Relaxed surfaces of K2PbF6 (P-3m1)

Miller indices refer to the conventional cell with roughly a = 6.1 Å, c = 4.8 Å. A slab's termination, or an adsorbate's site, needn't be the most stable one. Unless it was free, the lattice is the bulk crystal's, which may come from another functional.

A (01-11) slab (18 F, 6 K and 3 Pb atoms), relaxed in r2SCAN with the first 9 atoms held:
27
Lattice="6.018 0 0 -3.009 6.9264 0 0 0 25.2302" pbc="T T F"
F -1.528 5.954 11.213
F 1.528 5.954 11.213
F 3.009 1.13 12.275
K 0 1.263 12.468
Pb 0 6.01 12.615
K 3.009 3.83 12.762
F 0 3.963 12.955
F -1.528 6.065 14.017
F 1.528 6.065 14.017
F 1.626 2.864 7.849
F 4.392 2.864 7.849
F 0 5.054 8.882
Pb 0 2.974 9.083
K 3.009 5.025 9.124
F 0 0.872 9.256
K 3.009 0.919 9.393
F 1.461 2.969 10.589
F 4.557 2.969 10.589
F 1.548 2.124 14.641
F 4.47 2.124 14.641
K 0 4.174 15.837
F 3.009 4.221 15.974
K 0 0.068 16.106
Pb 3.009 2.119 16.147
F 3.009 0.039 16.348
F 1.383 2.229 17.381
F 4.635 2.229 17.381

A (10-10) slab (18 F, 6 K and 3 Pb atoms), relaxed in r2SCAN with the first 9 atoms held:
27
Lattice="4.5621 0 0 0 6.018 0 0 0 29.5114" pbc="T T F"
F 3.47 0 12.992
K 3.237 3.009 13.018
F 1.092 1.528 13.874
F 1.092 4.49 13.874
Pb 0 0 14.756
F 3.47 1.528 15.638
F 3.47 4.49 15.638
F 1.092 0 16.52
K 1.325 3.009 16.493
F 3.417 3.009 7.841
K 3.224 0 8.146
F 1.053 1.385 8.707
F 1.053 4.633 8.707
Pb 0.042 3.009 9.513
F 3.482 1.503 10.444
F 3.482 4.515 10.444
K 1.297 0 11.326
F 1.115 3.009 11.285
K 3.265 0 18.185
F 3.447 3.009 18.226
F 1.08 1.503 19.068
F 1.08 4.515 19.068
Pb 4.52 3.009 19.998
F 3.509 1.385 20.804
F 3.509 4.633 20.804
K 1.338 0 21.365
F 1.145 3.009 21.67

A (02-21) slab (30 F, 10 K and 5 Pb atoms), relaxed in r2SCAN with the first 17 atoms held:
45
Lattice="6.018 0 0 -3.009 10.5078 0 0 0 27.2257" pbc="T T F"
K 3.009 5.91 12.201
F 1.481 0.866 12.306
F 4.537 0.866 12.306
F 0 6.1 12.34
F 3.009 3.199 12.623
F -1.528 8.433 12.657
F 1.528 8.433 12.657
K 0 3.389 12.762
Pb 3.009 1.376 13.613
K 3.009 9.872 14.464
F 1.481 4.827 14.568
F 4.537 4.827 14.568
F 0 10.061 14.603
F 1.481 1.887 14.92
F 4.537 1.887 14.92
F 3.009 7.161 14.885
K 0 7.35 15.024
F 1.632 3.234 7.9
F 4.386 3.234 7.9
F 0 5.643 8.21
K 3.009 5.656 8.493
Pb 0 3.756 9.024
F 0 1.829 9.862
K 3.009 1.976 9.992
F -1.609 7.361 10.126
F 1.609 7.361 10.126
F 0 9.754 10.375
F 1.46 4.259 10.452
F 4.558 4.259 10.452
K 3.009 9.82 10.711
Pb 0 7.901 11.316
Pb 3.009 5.359 15.91
K 0 3.441 16.515
F -1.549 9.001 16.774
F 1.549 9.001 16.774
F 3.009 3.507 16.851
F -1.4 5.9 17.099
F 1.4 5.9 17.099
K 3.009 0.776 17.233
F 0 0.924 17.363
Pb 3.009 9.505 18.202
K 0 7.605 18.733
F 3.009 7.618 19.016
F -1.377 10.027 19.326
F 1.377 10.027 19.326

A (0001) slab (18 F, 6 K and 3 Pb atoms), relaxed in r2SCAN with the first 9 atoms held:
27
Lattice="6.018 0 0 -3.009 5.2118 0 0 0 27.3348" pbc="T T F"
K 3.009 1.737 12.342
F 0 1.764 12.576
F -1.481 4.33 12.576
F 1.481 4.33 12.576
Pb 0 0 13.667
F 1.528 0.882 14.759
F 4.49 0.882 14.759
F 3.009 3.448 14.759
K 0 3.475 14.993
F 0 1.731 7.976
K 3.009 1.737 7.99
F -1.51 4.346 7.976
F 1.51 4.346 7.976
Pb 0 0 9.095
F 1.532 0.884 10.197
F 4.486 0.884 10.197
F 3.009 3.443 10.197
K 0 3.475 10.406
K 3.009 1.737 16.929
F 0 1.769 17.138
F -1.477 4.327 17.138
F 1.477 4.327 17.138
Pb 0 0 18.24
K 0 3.475 19.345
F 1.499 0.865 19.359
F 4.519 0.865 19.359
F 3.009 3.481 19.359
